Relaxed structures: P63/mmc K3As(10-11) on Fm-3m CrN(100)

1 cell of K3As(10-11) on 4 of CrN(100), with [1-210] along [011]; the film is strained by +3.8% and +1.8% in the plane and −1.9% along its normal. The learned potential PET-MAD placed the film on the substrate, for up to three pairs of terminations. DFT then relaxed up to 6 Å on each side of the interface, with the rest of the substrate held and the rest of the film rigid, and the same atoms of each slab alone.

The interface (10 As, 88 Cr, 30 K and 88 N atoms), relaxed in r2SCAN+rVV10:
216
Lattice="-5.9706 0 0 -2.9853 -11.531 0 0 0 57.6" pbc="T T F"
N -7.463 -11.133 6.623
N -4.478 -11.133 6.623
Cr -5.971 -9.692 6.623
Cr -2.985 -9.692 6.623
N -7.463 -8.251 6.623
N -4.478 -8.251 6.623
Cr -5.971 -6.809 6.623
Cr -2.985 -6.809 6.623
N -4.478 -5.368 6.623
N -1.493 -5.368 6.623
Cr -5.971 -3.927 6.623
Cr -2.985 -3.927 6.623
N -4.478 -2.485 6.623
N -1.493 -2.485 6.623
Cr -5.971 -1.044 6.623
Cr -2.985 -1.044 6.623
Cr -7.463 -11.029 8.695
Cr -4.478 -11.029 8.695
N -5.971 -9.588 8.695
N -2.985 -9.588 8.695
Cr -7.463 -8.146 8.695
Cr -4.478 -8.146 8.695
N -5.971 -6.705 8.695
N -2.985 -6.705 8.695
Cr -4.478 -5.264 8.695
Cr -1.493 -5.264 8.695
N -5.971 -3.822 8.695
N -2.985 -3.822 8.695
Cr -4.478 -2.381 8.695
Cr -1.493 -2.381 8.695
N -5.971 -0.94 8.695
N -2.985 -0.94 8.695
N -7.463 -10.925 10.767
N -4.478 -10.925 10.767
Cr -5.971 -9.483 10.767
Cr -2.985 -9.483 10.767
N -7.463 -8.042 10.767
N -4.478 -8.042 10.767
Cr -5.971 -6.601 10.767
Cr -2.985 -6.601 10.767
N -4.478 -5.159 10.767
N -1.493 -5.159 10.767
Cr -5.971 -3.718 10.767
Cr -2.985 -3.718 10.767
N -4.478 -2.276 10.767
N -1.493 -2.276 10.767
Cr -5.971 -0.835 10.767
Cr -2.985 -0.835 10.767
Cr -7.463 -10.82 12.84
Cr -4.478 -10.82 12.84
N -5.971 -9.379 12.84
N -2.985 -9.379 12.84
Cr -7.463 -7.938 12.84
Cr -4.478 -7.938 12.84
N -5.971 -6.496 12.84
N -2.985 -6.496 12.84
Cr -4.478 -5.055 12.84
Cr -1.493 -5.055 12.84
N -5.971 -3.614 12.84
N -2.985 -3.614 12.84
Cr -4.478 -2.172 12.84
Cr -1.493 -2.172 12.84
N -5.971 -0.731 12.84
N -2.985 -0.731 12.84
N -7.463 -10.716 14.912
N -4.478 -10.716 14.912
Cr -5.971 -9.275 14.912
Cr -2.985 -9.275 14.912
N -7.463 -7.833 14.912
N -4.478 -7.833 14.912
Cr -5.971 -6.392 14.912
Cr -2.985 -6.392 14.912
N -4.478 -4.95 14.912
N -1.493 -4.95 14.912
Cr -5.971 -3.509 14.912
Cr -2.985 -3.509 14.912
N -4.478 -2.068 14.912
N -1.493 -2.068 14.912
Cr -5.971 -0.626 14.912
Cr -2.985 -0.626 14.912
Cr -7.463 -10.612 16.984
Cr -4.478 -10.612 16.984
N -5.971 -9.17 16.984
N -2.985 -9.17 16.984
Cr -7.463 -7.729 16.984
Cr -4.478 -7.729 16.984
N -5.971 -6.287 16.984
N -2.985 -6.287 16.984
Cr -4.478 -4.846 16.984
Cr -1.493 -4.846 16.984
N -5.971 -3.405 16.984
N -2.985 -3.405 16.984
Cr -4.478 -1.963 16.984
Cr -1.493 -1.963 16.984
N -5.971 -0.522 16.984
N -2.985 -0.522 16.984
N -7.463 -10.507 19.057
N -4.478 -10.507 19.057
Cr -5.971 -9.066 19.057
Cr -2.985 -9.066 19.057
N -7.463 -7.624 19.057
N -4.478 -7.624 19.057
Cr -5.971 -6.183 19.057
Cr -2.985 -6.183 19.057
N -4.478 -4.742 19.057
N -1.493 -4.742 19.057
Cr -5.971 -3.3 19.057
Cr -2.985 -3.3 19.057
N -4.478 -1.859 19.057
N -1.493 -1.859 19.057
Cr -5.971 -0.418 19.057
Cr -2.985 -0.418 19.057
Cr -7.463 -10.403 21.129
Cr -4.478 -10.403 21.129
N -5.971 -8.961 21.129
N -2.985 -8.961 21.129
Cr -7.463 -7.52 21.129
Cr -4.478 -7.52 21.129
N -5.971 -6.079 21.129
N -2.985 -6.079 21.129
Cr -4.478 -4.637 21.129
Cr -1.493 -4.637 21.129
N -5.971 -3.196 21.129
N -2.985 -3.196 21.129
Cr -4.478 -1.755 21.129
Cr -1.493 -1.755 21.129
N -5.971 -0.313 21.129
N -2.985 -0.313 21.129
N -7.465 -10.299 23.19
N -4.479 -10.299 23.189
Cr -5.972 -8.855 23.18
Cr -2.987 -8.855 23.18
N -7.465 -7.417 23.194
N -4.479 -7.417 23.182
Cr -5.972 -5.967 23.18
Cr -2.987 -5.967 23.18
N -4.479 -4.533 23.19
N -1.494 -4.534 23.192
Cr -5.972 -3.091 23.186
Cr -2.987 -3.091 23.186
N -4.479 -1.652 23.174
N -1.494 -1.652 23.19
Cr -5.972 -0.209 23.181
Cr -2.987 -0.209 23.181
Cr -7.466 -10.18 25.261
Cr -4.481 -10.186 25.264
N -5.975 -8.77 25.285
N -2.986 -8.77 25.286
Cr -7.465 -7.302 25.265
Cr -4.48 -7.296 25.253
N -5.975 -5.889 25.279
N -2.986 -5.889 25.279
Cr -4.481 -4.409 25.279
Cr -1.496 -4.407 25.273
N -5.974 -3.003 25.296
N -2.987 -3.003 25.296
Cr -4.48 -1.536 25.255
Cr -1.495 -1.536 25.27
N -5.976 -0.118 25.28
N -2.985 -0.118 25.281
Cr -8.938 -11.52 27.248
Cr -5.994 -11.52 27.25
Cr -5.982 -5.751 27.234
Cr -2.98 -5.752 27.233
N -7.467 -10.092 27.332
N -4.482 -10.094 27.336
Cr -5.954 -8.641 27.257
Cr -3.007 -8.641 27.258
N -4.479 -7.204 27.305
N -4.482 -4.329 27.333
N -1.497 -4.332 27.342
Cr -5.972 -2.841 27.294
Cr -2.989 -2.841 27.294
N -4.48 -1.433 27.274
N -1.494 -1.429 27.337
N -7.464 -7.215 27.351
K -4.469 -4.823 30.126
K -7.456 -7.71 30.245
K -4.467 -11.471 30.325
As -4.462 -1.841 31.47
As -4.467 -7.962 31.977
K -1.477 -2.832 32.568
K -7.448 -10.337 32.673
K -4.46 -5.02 33.647
K -7.445 -7.215 34.12
K -4.461 -9.626 34.843
K -4.461 -1.791 34.911
As -1.475 -4.186 35.694
As -7.447 -10.273 36.337
K -4.461 -4.916 37.131
K -1.476 -1.08 37.106
K -7.446 -7.219 37.844
K -4.461 -9.472 38.575
K -1.476 -4.081 39.315
K -4.461 -0.244 39.288
As -4.461 -6.419 40.083
As -1.476 -0.975 40.726
K -7.446 -7.149 41.521
K -4.461 -3.312 41.496
K -4.461 -9.451 42.234
K -4.461 -0.174 42.964
K -4.461 -6.314 43.704
K -1.476 -2.477 43.678
As -7.446 -8.652 44.473
As -4.461 -3.208 45.116
K -4.461 -9.382 45.91
K -1.476 -5.545 45.885
K -4.46 -0.213 46.722
K -1.47 -2.375 47.28
K -7.451 -8.466 47.951
K -4.462 -4.502 48.139
As -4.476 -10.948 48.95
As -1.48 -5.528 49.283
K -4.469 -7.235 50.382
K -7.458 -10.903 50.522
K -1.498 -2.754 50.909

The strained slab of P63/mmc K3As(10-11) alone (10 As and 30 K atoms), relaxed in r2SCAN+rVV10:
40
Lattice="-5.9706 0 0 -2.9853 -11.531 0 0 0 34.56" pbc="T T F"
K -4.443 -4.66 6.783
K -7.426 -8.019 7.134
K -1.491 -0.19 7.297
As -4.452 -1.883 8.407
As -4.445 -7.952 8.701
K -1.473 -2.896 9.539
K -7.48 -10.488 9.742
K -4.454 -5.002 10.425
K -7.444 -7.171 10.912
K -4.473 -9.527 11.702
K -4.454 -1.873 11.865
As -1.474 -4.199 12.562
As -7.446 -10.286 13.205
K -4.46 -4.929 14
K -1.475 -1.093 13.975
K -7.445 -7.232 14.713
K -4.46 -9.485 15.443
K -1.475 -4.094 16.183
K -4.46 -0.257 16.157
As -4.46 -6.432 16.952
As -1.475 -0.988 17.595
K -7.445 -7.162 18.389
K -4.46 -3.325 18.364
K -4.46 -9.464 19.102
K -4.46 -0.187 19.832
K -1.475 -2.49 20.546
K -4.46 -6.327 20.572
As -7.445 -8.665 21.341
As -4.46 -3.221 21.984
K -4.46 -9.395 22.779
K -1.475 -5.558 22.754
K -4.46 -0.227 23.591
K -1.469 -2.388 24.148
K -7.45 -8.479 24.82
K -4.461 -4.515 25.007
As -4.475 -10.961 25.819
As -1.479 -5.541 26.152
K -4.468 -7.248 27.25
K -7.457 -10.916 27.391
K -1.497 -2.767 27.777
